Relaxed structures from a DFT study of Cl at the coincidence interface of Mo(110) with Ta-terminated WC-type TaN(0001)

They can include metastable forms and reference structures, such as a clean host or a free molecule. Learned potentials proposed many of the starting structures, and made any amorphous part.

A periodic cell (ClMo89N42Ta56), relaxed in r2SCAN with the first 43 atoms held:
188
Lattice="0 7.7175 0 -13.6428 0 0 -0.8689 -1.413 24.5561" pbc="T T T"
Mo -1.758 2.197 0.004
N -2.921 0.584 20.647
N -0.978 2.755 20.648
N -3.889 3.339 20.65
N -1.952 5.534 20.647
N -7.773 -1.166 20.66
N -10.701 -0.664 20.681
N -13.643 -0.034 20.654
N -5.828 1.098 20.654
N -8.746 1.564 20.668
N -11.68 2.104 20.679
N -6.8 3.826 20.656
N -9.723 4.302 20.677
N -12.662 4.89 20.669
N -4.857 6.083 20.653
Ta -3.247 -0.994 22.13
Ta -6.16 -0.54 22.134
Ta -9.056 -0.163 22.14
Ta -11.999 0.39 22.127
Ta -1.297 1.133 22.113
Ta -4.219 1.757 22.135
Ta -7.124 2.152 22.134
Ta -10.029 2.562 22.143
Ta -12.984 3.204 22.12
Ta -2.275 3.939 22.121
Ta -5.192 4.478 22.135
Ta -8.088 4.849 22.136
Ta -11.01 5.319 22.138
Ta -13.963 6.031 22.116
Mo -5.319 0.777 24.472
Mo -13.533 0.854 24.507
Mo -8.064 0.914 24.455
Mo -10.793 0.975 24.521
Mo -3.522 3.332 24.538
Mo -14.448 3.413 24.513
Mo -6.231 3.389 24.458
Mo -11.696 3.512 24.545
Mo -8.98 3.528 24.464
Mo -4.416 5.9 24.501
Mo -12.614 6.034 24.532
Mo -7.147 6.01 24.453
Mo -1.721 5.962 24.546
Mo -9.89 6.125 24.488
Mo -8.101 1.015 2.145
Mo -5.387 0.987 2.135
Mo -6.291 3.57 2.133
Mo -7.197 6.153 2.134
Mo -13.563 0.99 2.213
Mo -10.834 1.016 2.184
Mo -2.659 0.969 2.178
Mo -3.573 3.544 2.165
Mo -11.746 3.584 2.199
Mo -9.008 3.59 2.16
Mo -0.827 3.55 2.201
Mo -12.655 6.146 2.216
Mo -4.48 6.125 2.151
Mo -1.739 6.115 2.185
Mo -9.918 6.164 2.168
Mo -12.647 2.288 4.403
Mo -9.914 2.296 4.402
Mo -7.204 2.29 4.384
Mo -4.482 2.273 4.385
Mo -1.751 2.283 4.402
Mo -13.566 4.858 4.407
Mo -10.824 4.867 4.409
Mo -8.106 4.868 4.389
Mo -5.394 4.856 4.378
Mo -2.664 4.85 4.391
Mo -11.73 7.437 4.4
Mo -9.009 7.441 4.396
Mo -6.299 7.433 4.382
Mo -3.576 7.421 4.381
Mo -0.837 7.433 4.41
Mo -13.555 1.004 6.614
Mo -10.832 1.013 6.641
Mo -8.107 1.006 6.643
Mo -5.391 0.994 6.636
Mo -2.657 1.012 6.626
Mo -11.731 3.583 6.629
Mo -9.01 3.582 6.646
Mo -6.298 3.57 6.638
Mo -3.583 3.573 6.606
Mo -0.832 3.577 6.614
Mo -12.649 6.143 6.633
Mo -7.203 6.147 6.644
Mo -4.48 6.146 6.621
Mo -9.918 6.155 6.648
Mo -1.752 6.156 6.608
Mo -3.565 -0.31 8.839
Mo -0.835 -0.278 8.8
Mo -11.725 -0.243 8.849
Mo -12.665 2.328 8.827
Mo -4.47 2.253 8.849
Mo -1.743 2.285 8.807
Mo -2.651 4.831 8.777
Mo -13.556 4.908 8.8
Mo -9.005 -0.26 8.899
Mo -6.297 -0.301 8.877
Mo -9.913 2.311 8.877
Mo -7.2 2.289 8.901
Mo -5.391 4.843 8.854
Mo -10.831 4.901 8.869
Mo -8.105 4.863 8.905
Mo -2.655 0.909 11.04
Mo -13.598 0.964 11.039
Mo -3.576 3.468 10.989
Mo -11.735 3.695 11.028
Mo -4.458 6.038 11.04
Mo -1.758 6.079 11.044
Mo -12.623 6.298 11.019
Mo -5.365 0.883 11.092
Mo -8.1 1.021 11.135
Mo -10.871 1.143 11.089
Mo -6.237 3.485 11.118
Mo -9.049 3.647 11.128
Mo -7.178 6.102 11.129
Mo -9.922 6.261 11.121
Cl -0.929 3.815 11.466
Ta -10.035 2.579 13.449
Ta -13 3.123 13.447
Ta -11.018 5.306 13.439
Ta -6.158 -0.502 13.454
Ta -9.061 -0.122 13.452
Ta -11.98 0.371 13.458
Ta -1.309 1.004 13.5
Ta -4.209 1.748 13.455
Ta -7.125 2.201 13.453
Ta -2.273 3.895 13.499
Ta -5.18 4.499 13.451
Ta -8.098 4.891 13.453
Ta -13.944 5.994 13.508
Ta -3.247 6.683 13.473
N -10.697 -0.661 14.911
N -13.629 -0.081 14.937
N -5.828 1.11 14.937
N -8.745 1.584 14.929
N -11.684 2.102 14.901
N -0.978 2.713 14.941
N -3.882 3.337 14.941
N -6.795 3.844 14.931
N -9.723 4.315 14.918
N -12.651 4.865 14.922
N -4.859 6.084 14.942
N -7.773 6.57 14.932
N -2.935 0.566 14.957
N -1.95 5.51 14.954
Ta -9.082 -0.064 16.349
Ta -12.005 0.475 16.349
Ta -10.057 2.682 16.347
Ta -12.983 3.242 16.347
Ta -8.108 4.912 16.349
Ta -11.031 5.431 16.346
Ta -6.163 -0.569 16.353
Ta -1.292 1.07 16.36
Ta -4.217 1.651 16.355
Ta -7.134 2.173 16.351
Ta -2.266 3.843 16.363
Ta -5.188 4.404 16.354
Ta -13.955 6.01 16.364
Ta -3.244 6.607 16.362
N -10.706 -0.625 17.794
N -13.63 -0.046 17.797
N -2.915 0.544 17.798
N -5.835 1.083 17.796
N -8.757 1.592 17.796
N -11.681 2.137 17.793
N -0.962 2.726 17.795
N -3.889 3.302 17.797
N -6.808 3.826 17.796
N -9.731 4.339 17.795
N -12.654 4.899 17.794
N -1.939 5.495 17.8
N -4.863 6.054 17.797
N -7.783 6.567 17.796
Ta -3.242 -1.103 19.24
Ta -6.162 -0.573 19.239
Ta -9.084 -0.071 19.242
Ta -12.007 0.481 19.241
Ta -1.291 1.082 19.236
Ta -4.216 1.653 19.239
Ta -7.135 2.166 19.24
Ta -10.058 2.677 19.244
Ta -12.981 3.252 19.239
Ta -2.267 3.851 19.238
Ta -5.189 4.402 19.239
Ta -8.109 4.905 19.24
Ta -11.033 5.433 19.243
Ta -13.958 6.026 19.24

A periodic cell (ClMo89N42Ta56), relaxed in r2SCAN with the first 43 atoms held:
188
Lattice="0 7.7175 0 -13.6428 0 0 -0.8689 -1.413 24.5561" pbc="T T T"
Mo -1.758 2.197 0.004
N -2.921 0.584 20.647
N -0.978 2.755 20.648
N -3.889 3.339 20.65
N -1.952 5.534 20.647
N -7.773 -1.166 20.66
N -10.701 -0.664 20.681
N -13.643 -0.034 20.654
N -5.828 1.098 20.654
N -8.746 1.564 20.668
N -11.68 2.104 20.679
N -6.8 3.826 20.656
N -9.723 4.302 20.677
N -12.662 4.89 20.669
N -4.857 6.083 20.653
Ta -3.247 -0.994 22.13
Ta -6.16 -0.54 22.134
Ta -9.056 -0.163 22.14
Ta -11.999 0.39 22.127
Ta -1.297 1.133 22.113
Ta -4.219 1.757 22.135
Ta -7.124 2.152 22.134
Ta -10.029 2.562 22.143
Ta -12.984 3.204 22.12
Ta -2.275 3.939 22.121
Ta -5.192 4.478 22.135
Ta -8.088 4.849 22.136
Ta -11.01 5.319 22.138
Ta -13.963 6.031 22.116
Mo -5.319 0.777 24.472
Mo -13.533 0.854 24.507
Mo -8.064 0.914 24.455
Mo -10.793 0.975 24.521
Mo -3.522 3.332 24.538
Mo -14.448 3.413 24.513
Mo -6.231 3.389 24.458
Mo -11.696 3.512 24.545
Mo -8.98 3.528 24.464
Mo -4.416 5.9 24.501
Mo -12.614 6.034 24.532
Mo -7.147 6.01 24.453
Mo -1.721 5.962 24.546
Mo -9.89 6.125 24.488
Mo -8.1 1.015 2.147
Mo -5.386 0.986 2.136
Mo -6.289 3.571 2.134
Mo -7.197 6.154 2.134
Mo -13.561 0.99 2.213
Mo -10.835 1.018 2.184
Mo -2.657 0.97 2.179
Mo -3.57 3.545 2.163
Mo -11.746 3.584 2.198
Mo -9.008 3.591 2.157
Mo -0.827 3.551 2.202
Mo -12.656 6.146 2.215
Mo -4.48 6.124 2.151
Mo -1.742 6.117 2.186
Mo -9.918 6.166 2.168
Mo -12.65 2.293 4.409
Mo -9.916 2.297 4.399
Mo -7.205 2.293 4.382
Mo -4.482 2.281 4.381
Mo -1.751 2.282 4.401
Mo -13.562 4.861 4.403
Mo -10.823 4.866 4.405
Mo -8.106 4.867 4.387
Mo -5.393 4.856 4.375
Mo -2.662 4.853 4.4
Mo -11.733 7.437 4.404
Mo -9.011 7.442 4.395
Mo -6.294 7.431 4.387
Mo -3.571 7.423 4.39
Mo -0.837 7.433 4.404
Mo -13.555 1.005 6.617
Mo -10.827 1.015 6.639
Mo -8.11 1.009 6.643
Mo -5.395 1.006 6.623
Mo -2.659 1.004 6.615
Mo -11.734 3.583 6.635
Mo -9.015 3.587 6.643
Mo -6.288 3.575 6.637
Mo -3.574 3.578 6.61
Mo -0.835 3.571 6.622
Mo -1.741 6.144 6.61
Mo -12.65 6.154 6.629
Mo -9.921 6.16 6.641
Mo -7.201 6.152 6.643
Mo -4.472 6.156 6.635
Mo -11.734 -0.255 8.847
Mo -3.572 -0.328 8.806
Mo -0.842 -0.251 8.801
Mo -12.658 2.329 8.838
Mo -4.451 2.265 8.834
Mo -1.738 2.285 8.819
Mo -2.638 4.845 8.821
Mo -13.562 4.879 8.813
Mo -9.012 -0.258 8.897
Mo -6.29 -0.297 8.865
Mo -9.917 2.314 8.89
Mo -7.208 2.296 8.875
Mo -5.396 4.839 8.857
Mo -10.822 4.9 8.872
Mo -8.109 4.873 8.892
Mo -5.405 0.95 11.029
Mo -13.519 1.054 11.036
Mo -3.577 3.496 11.016
Mo -4.481 5.986 11.046
Mo -1.742 6.069 11.032
Mo -12.669 6.229 11.033
Mo -8.085 1.015 11.13
Mo -10.871 1.139 11.093
Mo -6.263 3.507 11.098
Mo -9.011 3.639 11.128
Mo -0.851 3.583 11.074
Mo -11.738 3.711 11.051
Mo -7.184 6.119 11.126
Mo -9.935 6.263 11.117
Cl -2.981 0.485 11.634
Ta -10.029 2.586 13.446
Ta -11 5.322 13.443
Ta -6.161 -0.512 13.455
Ta -9.056 -0.122 13.453
Ta -11.986 0.36 13.457
Ta -1.281 1.109 13.452
Ta -4.25 1.746 13.476
Ta -7.126 2.195 13.458
Ta -12.966 3.153 13.461
Ta -2.282 3.906 13.473
Ta -5.198 4.486 13.469
Ta -8.093 4.893 13.455
Ta -13.956 5.987 13.461
Ta -3.265 6.613 13.545
N -10.696 -0.66 14.913
N -13.642 -0.05 14.909
N -2.932 0.562 14.949
N -5.829 1.11 14.938
N -8.744 1.58 14.928
N -11.672 2.096 14.91
N -0.967 2.718 14.92
N -3.902 3.322 14.944
N -6.802 3.837 14.941
N -9.719 4.315 14.92
N -12.657 4.87 14.908
N -7.769 6.569 14.936
N -1.952 5.508 14.957
N -4.862 6.069 14.959
Ta -12.006 0.477 16.346
Ta -1.292 1.071 16.346
Ta -10.057 2.681 16.347
Ta -12.98 3.245 16.345
Ta -11.033 5.433 16.344
Ta -13.958 6.018 16.349
Ta -6.163 -0.571 16.358
Ta -9.083 -0.066 16.351
Ta -4.216 1.647 16.36
Ta -7.138 2.171 16.356
Ta -2.267 3.837 16.358
Ta -5.192 4.397 16.364
Ta -8.11 4.911 16.353
Ta -3.24 6.607 16.375
N -10.707 -0.625 17.794
N -13.633 -0.043 17.789
N -2.913 0.545 17.797
N -5.835 1.081 17.799
N -8.759 1.592 17.797
N -11.682 2.137 17.792
N -0.963 2.725 17.79
N -3.888 3.3 17.798
N -6.81 3.823 17.8
N -9.733 4.34 17.796
N -12.657 4.904 17.79
N -1.936 5.494 17.797
N -4.864 6.053 17.803
N -7.783 6.566 17.798
Ta -3.241 -1.103 19.242
Ta -6.162 -0.574 19.242
Ta -9.085 -0.071 19.243
Ta -12.008 0.482 19.239
Ta -1.29 1.083 19.233
Ta -4.215 1.653 19.241
Ta -7.136 2.165 19.242
Ta -10.059 2.677 19.244
Ta -12.982 3.253 19.237
Ta -2.266 3.851 19.236
Ta -5.189 4.401 19.243
Ta -8.111 4.904 19.242
Ta -11.034 5.434 19.242
Ta -13.958 6.027 19.236

A periodic cell (ClMo89N42Ta56), relaxed in r2SCAN with the first 43 atoms held:
188
Lattice="0 7.7175 0 -13.6428 0 0 -0.8689 -1.413 24.5561" pbc="T T T"
Mo -1.758 2.197 0.004
N -2.921 0.584 20.647
N -0.978 2.755 20.648
N -3.889 3.339 20.65
N -1.952 5.534 20.647
N -7.773 -1.166 20.66
N -10.701 -0.664 20.681
N -13.643 -0.034 20.654
N -5.828 1.098 20.654
N -8.746 1.564 20.668
N -11.68 2.104 20.679
N -6.8 3.826 20.656
N -9.723 4.302 20.677
N -12.662 4.89 20.669
N -4.857 6.083 20.653
Ta -3.247 -0.994 22.13
Ta -6.16 -0.54 22.134
Ta -9.056 -0.163 22.14
Ta -11.999 0.39 22.127
Ta -1.297 1.133 22.113
Ta -4.219 1.757 22.135
Ta -7.124 2.152 22.134
Ta -10.029 2.562 22.143
Ta -12.984 3.204 22.12
Ta -2.275 3.939 22.121
Ta -5.192 4.478 22.135
Ta -8.088 4.849 22.136
Ta -11.01 5.319 22.138
Ta -13.963 6.031 22.116
Mo -5.319 0.777 24.472
Mo -13.533 0.854 24.507
Mo -8.064 0.914 24.455
Mo -10.793 0.975 24.521
Mo -3.522 3.332 24.538
Mo -14.448 3.413 24.513
Mo -6.231 3.389 24.458
Mo -11.696 3.512 24.545
Mo -8.98 3.528 24.464
Mo -4.416 5.9 24.501
Mo -12.614 6.034 24.532
Mo -7.147 6.01 24.453
Mo -1.721 5.962 24.546
Mo -9.89 6.125 24.488
Mo -8.1 1.006 2.144
Mo -5.386 0.977 2.138
Mo -6.293 3.563 2.132
Mo -7.194 6.145 2.133
Mo -4.478 6.115 2.149
Mo -13.56 0.977 2.214
Mo -10.834 1.009 2.181
Mo -2.659 0.961 2.177
Mo -3.573 3.535 2.166
Mo -0.828 3.54 2.201
Mo -11.747 3.574 2.199
Mo -9.007 3.581 2.157
Mo -12.658 6.136 2.214
Mo -1.743 6.106 2.187
Mo -9.919 6.155 2.17
Mo -12.654 2.264 4.4
Mo -9.914 2.273 4.397
Mo -7.2 2.276 4.38
Mo -4.483 2.262 4.382
Mo -1.751 2.262 4.403
Mo -13.568 4.843 4.406
Mo -10.82 4.85 4.401
Mo -8.104 4.846 4.391
Mo -5.389 4.835 4.384
Mo -2.665 4.831 4.395
Mo -11.734 7.409 4.406
Mo -9.012 7.421 4.393
Mo -6.3 7.412 4.378
Mo -3.572 7.4 4.385
Mo -0.842 7.411 4.407
Mo -8.059 0.945 6.631
Mo -13.56 0.969 6.626
Mo -10.822 0.977 6.638
Mo -5.377 0.958 6.623
Mo -2.668 0.982 6.624
Mo -6.306 3.548 6.648
Mo -3.576 3.536 6.626
Mo -11.784 3.583 6.576
Mo -8.997 3.551 6.633
Mo -0.844 3.556 6.62
Mo -12.651 6.135 6.619
Mo -9.914 6.129 6.648
Mo -7.193 6.107 6.633
Mo -4.479 6.115 6.626
Mo -1.754 6.116 6.623
Cl -10.196 2.454 8.53
Mo -3.567 -0.333 8.847
Mo -0.839 -0.317 8.816
Mo -1.737 2.245 8.823
Mo -12.671 2.279 8.844
Mo -13.57 4.843 8.829
Mo -2.655 4.807 8.836
Mo -11.75 -0.349 8.874
Mo -9.004 -0.324 8.879
Mo -6.298 -0.325 8.893
Mo -7.179 2.25 8.885
Mo -4.506 2.235 8.854
Mo -5.376 4.824 8.869
Mo -10.829 4.853 8.878
Mo -8.078 4.875 8.93
Mo -2.67 0.916 11.025
Mo -3.573 3.452 11.031
Mo -5.361 0.872 11.109
Mo -13.544 0.976 11.065
Mo -8.112 1.009 11.129
Mo -10.835 1.071 11.071
Mo -6.281 3.476 11.117
Mo -0.837 3.526 11.084
Mo -11.728 3.629 11.099
Mo -4.46 6.009 11.071
Mo -7.171 6.096 11.145
Mo -1.754 6.091 11.065
Mo -12.657 6.164 11.058
Mo -9.927 6.227 11.115
Mo -9.039 3.642 11.156
Ta -6.174 -0.5 13.46
Ta -9.06 -0.13 13.456
Ta -11.975 0.392 13.45
Ta -1.299 1.114 13.473
Ta -4.225 1.775 13.458
Ta -7.132 2.19 13.463
Ta -10.025 2.588 13.45
Ta -12.988 3.194 13.469
Ta -2.281 3.925 13.473
Ta -5.198 4.507 13.456
Ta -8.095 4.88 13.457
Ta -11.009 5.324 13.452
Ta -13.97 6.018 13.477
Ta -3.256 6.725 13.466
N -10.699 -0.653 14.912
N -13.642 -0.041 14.929
N -2.926 0.589 14.943
N -5.831 1.115 14.941
N -8.748 1.582 14.931
N -11.678 2.106 14.908
N -0.98 2.75 14.941
N -3.894 3.347 14.944
N -6.802 3.843 14.94
N -9.722 4.317 14.922
N -12.66 4.889 14.919
N -1.957 5.534 14.944
N -4.863 6.095 14.941
N -7.776 6.572 14.939
Ta -12.01 0.485 16.347
Ta -10.061 2.685 16.349
Ta -11.035 5.441 16.348
Ta -6.164 -0.563 16.355
Ta -9.086 -0.061 16.352
Ta -1.293 1.087 16.354
Ta -4.217 1.662 16.355
Ta -7.137 2.177 16.355
Ta -12.984 3.256 16.351
Ta -2.269 3.858 16.356
Ta -5.191 4.411 16.355
Ta -8.111 4.916 16.353
Ta -13.96 6.031 16.353
Ta -3.244 6.622 16.355
N -10.709 -0.619 17.796
N -13.633 -0.035 17.794
N -2.915 0.553 17.796
N -5.836 1.088 17.798
N -8.759 1.596 17.798
N -11.683 2.143 17.795
N -0.965 2.737 17.795
N -3.89 3.31 17.797
N -6.809 3.829 17.798
N -9.734 4.344 17.797
N -12.658 4.911 17.795
N -1.941 5.506 17.796
N -4.863 6.06 17.797
N -7.784 6.57 17.798
Ta -3.242 -1.098 19.237
Ta -6.162 -0.571 19.24
Ta -9.085 -0.069 19.244
Ta -12.009 0.485 19.24
Ta -1.292 1.088 19.234
Ta -4.216 1.657 19.238
Ta -7.136 2.168 19.241
Ta -10.06 2.68 19.245
Ta -12.983 3.257 19.239
Ta -2.267 3.857 19.235
Ta -5.189 4.405 19.239
Ta -8.11 4.907 19.242
Ta -11.034 5.437 19.244
Ta -13.959 6.032 19.236

A periodic cell (ClMo90N42Ta56), relaxed in r2SCAN with the first 43 atoms held:
189
Lattice="0 7.7175 0 -13.6428 0 0 -0.8689 -1.413 24.5561" pbc="T T T"
Mo -1.758 2.197 0.004
N -2.921 0.584 20.647
N -0.978 2.755 20.648
N -3.889 3.339 20.65
N -1.952 5.534 20.647
N -7.773 -1.166 20.66
N -10.701 -0.664 20.681
N -13.643 -0.034 20.654
N -5.828 1.098 20.654
N -8.746 1.564 20.668
N -11.68 2.104 20.679
N -6.8 3.826 20.656
N -9.723 4.302 20.677
N -12.662 4.89 20.669
N -4.857 6.083 20.653
Ta -3.247 -0.994 22.13
Ta -6.16 -0.54 22.134
Ta -9.056 -0.163 22.14
Ta -11.999 0.39 22.127
Ta -1.297 1.133 22.113
Ta -4.219 1.757 22.135
Ta -7.124 2.152 22.134
Ta -10.029 2.562 22.143
Ta -12.984 3.204 22.12
Ta -2.275 3.939 22.121
Ta -5.192 4.478 22.135
Ta -8.088 4.849 22.136
Ta -11.01 5.319 22.138
Ta -13.963 6.031 22.116
Mo -5.319 0.777 24.472
Mo -13.533 0.854 24.507
Mo -8.064 0.914 24.455
Mo -10.793 0.975 24.521
Mo -3.522 3.332 24.538
Mo -14.448 3.413 24.513
Mo -6.231 3.389 24.458
Mo -11.696 3.512 24.545
Mo -8.98 3.528 24.464
Mo -4.416 5.9 24.501
Mo -12.614 6.034 24.532
Mo -7.147 6.01 24.453
Mo -1.721 5.962 24.546
Mo -9.89 6.125 24.488
Mo -8.101 1.01 2.135
Mo -5.387 0.979 2.128
Mo -9.008 3.586 2.149
Mo -6.291 3.563 2.123
Mo -7.196 6.146 2.126
Mo -4.483 6.117 2.142
Mo -13.561 0.982 2.206
Mo -10.833 1.011 2.172
Mo -2.658 0.961 2.169
Mo -3.573 3.538 2.158
Mo -0.828 3.543 2.192
Mo -11.747 3.577 2.189
Mo -12.656 6.139 2.204
Mo -1.743 6.109 2.179
Mo -9.918 6.16 2.16
Mo -12.648 2.273 4.385
Mo -9.913 2.283 4.382
Mo -7.204 2.278 4.37
Mo -4.486 2.262 4.366
Mo -1.754 2.266 4.385
Mo -13.566 4.847 4.387
Mo -5.396 4.842 4.365
Mo -2.668 4.835 4.374
Mo -10.823 4.854 4.389
Mo -8.107 4.855 4.373
Mo -11.733 7.421 4.39
Mo -9.009 7.428 4.378
Mo -6.302 7.42 4.363
Mo -3.577 7.406 4.372
Mo -0.84 7.415 4.39
Mo -13.559 0.985 6.596
Mo -10.817 0.997 6.608
Mo -8.107 0.991 6.624
Mo -5.397 0.968 6.613
Mo -2.671 0.968 6.598
Mo -6.303 3.545 6.617
Mo -3.584 3.531 6.582
Mo -11.73 3.584 6.592
Mo -9.009 3.572 6.624
Mo -0.835 3.555 6.575
Mo -12.642 6.142 6.608
Mo -9.915 6.148 6.624
Mo -7.206 6.127 6.622
Mo -4.498 6.117 6.59
Mo -1.753 6.124 6.592
Mo -12.604 2.345 8.746
Mo -2.71 4.757 8.733
Mo -3.582 -0.364 8.807
Mo -11.726 -0.255 8.819
Mo -0.84 -0.31 8.78
Mo -4.496 2.211 8.825
Mo -1.738 2.234 8.789
Mo -5.414 4.794 8.835
Mo -13.573 4.865 8.793
Mo -10.812 4.891 8.847
Mo -9.004 -0.28 8.871
Mo -6.302 -0.327 8.857
Mo -9.897 2.318 8.853
Mo -7.201 2.26 8.872
Mo -8.108 4.855 8.877
Mo -13.298 1.299 10.925
Mo -1.993 5.77 10.932
Mo -2.73 0.905 10.984
Mo -3.614 3.395 11.016
Mo -0.844 3.521 11.023
Mo -11.703 3.723 11.05
Mo -4.535 5.988 11.046
Mo -12.602 6.188 10.992
Mo -5.382 0.859 11.084
Mo -8.087 1.002 11.123
Mo -10.76 1.122 11.066
Mo -6.28 3.469 11.107
Mo -9.004 3.632 11.117
Mo -7.197 6.095 11.121
Mo -9.919 6.248 11.107
Cl -0.853 -0.302 11.852
Ta -6.168 -0.506 13.456
Ta -9.061 -0.125 13.46
Ta -11.967 0.378 13.469
Ta -4.22 1.758 13.461
Ta -7.129 2.192 13.461
Ta -10.022 2.596 13.455
Ta -12.97 3.161 13.479
Ta -2.291 3.918 13.486
Ta -5.203 4.483 13.459
Ta -8.097 4.888 13.46
Ta -11.01 5.328 13.461
Ta -3.274 6.709 13.481
Ta -1.315 1.191 13.559
Ta -13.937 5.9 13.55
N -10.692 -0.652 14.924
N -13.637 -0.056 14.939
N -5.832 1.112 14.941
N -8.746 1.583 14.934
N -11.669 2.097 14.921
N -6.802 3.843 14.942
N -9.72 4.318 14.928
N -12.647 4.872 14.949
N -4.85 6.096 14.936
N -7.773 6.57 14.938
N -2.926 0.59 14.969
N -0.974 2.761 14.983
N -3.898 3.341 14.952
N -1.962 5.518 14.974
Ta -6.161 -0.564 16.355
Ta -9.081 -0.062 16.356
Ta -12.005 0.481 16.357
Ta -1.293 1.082 16.381
Ta -4.22 1.66 16.364
Ta -7.136 2.176 16.356
Ta -10.055 2.684 16.355
Ta -12.979 3.25 16.369
Ta -2.272 3.854 16.374
Ta -5.191 4.41 16.358
Ta -8.107 4.916 16.356
Ta -11.028 5.438 16.359
Ta -13.96 6.025 16.378
Ta -3.243 6.622 16.367
N -10.705 -0.621 17.801
N -13.629 -0.039 17.804
N -2.918 0.55 17.807
N -5.837 1.086 17.8
N -8.757 1.595 17.801
N -11.679 2.139 17.802
N -0.964 2.736 17.809
N -3.892 3.309 17.804
N -6.809 3.828 17.8
N -9.731 4.343 17.802
N -12.654 4.906 17.806
N -1.941 5.505 17.808
N -4.862 6.06 17.801
N -7.781 6.569 17.8
Ta -3.243 -1.1 19.243
Ta -6.162 -0.571 19.241
Ta -9.083 -0.07 19.246
Ta -12.006 0.483 19.246
Ta -1.292 1.086 19.243
Ta -4.217 1.656 19.243
Ta -7.136 2.168 19.242
Ta -10.058 2.679 19.248
Ta -12.981 3.255 19.247
Ta -2.268 3.855 19.243
Ta -5.19 4.404 19.242
Ta -8.109 4.906 19.244
Ta -11.032 5.435 19.249
Ta -13.958 6.03 19.245
